Relaxed crystal structures

Hf2CoCuGe2 (Pmc21), no spin, relaxed in r2SCAN:
{"group": "Pmc2_1", "cell": {"a": 3.865, "b": 7.303, "c": 6.514}, "sites": [["Hf", "2a", 0, 0.9364, 0.02], ["Hf", "2b", 0.5, 0.5576, 0.9803], ["Co", "2a", 0, 0.3063, 0.1282], ["Cu", "2b", 0.5, 0.1857, 0.8507], ["Ge", "2a", 0, 0.6243, 0.262], ["Ge", "2b", 0.5, 0.8576, 0.7343]]}
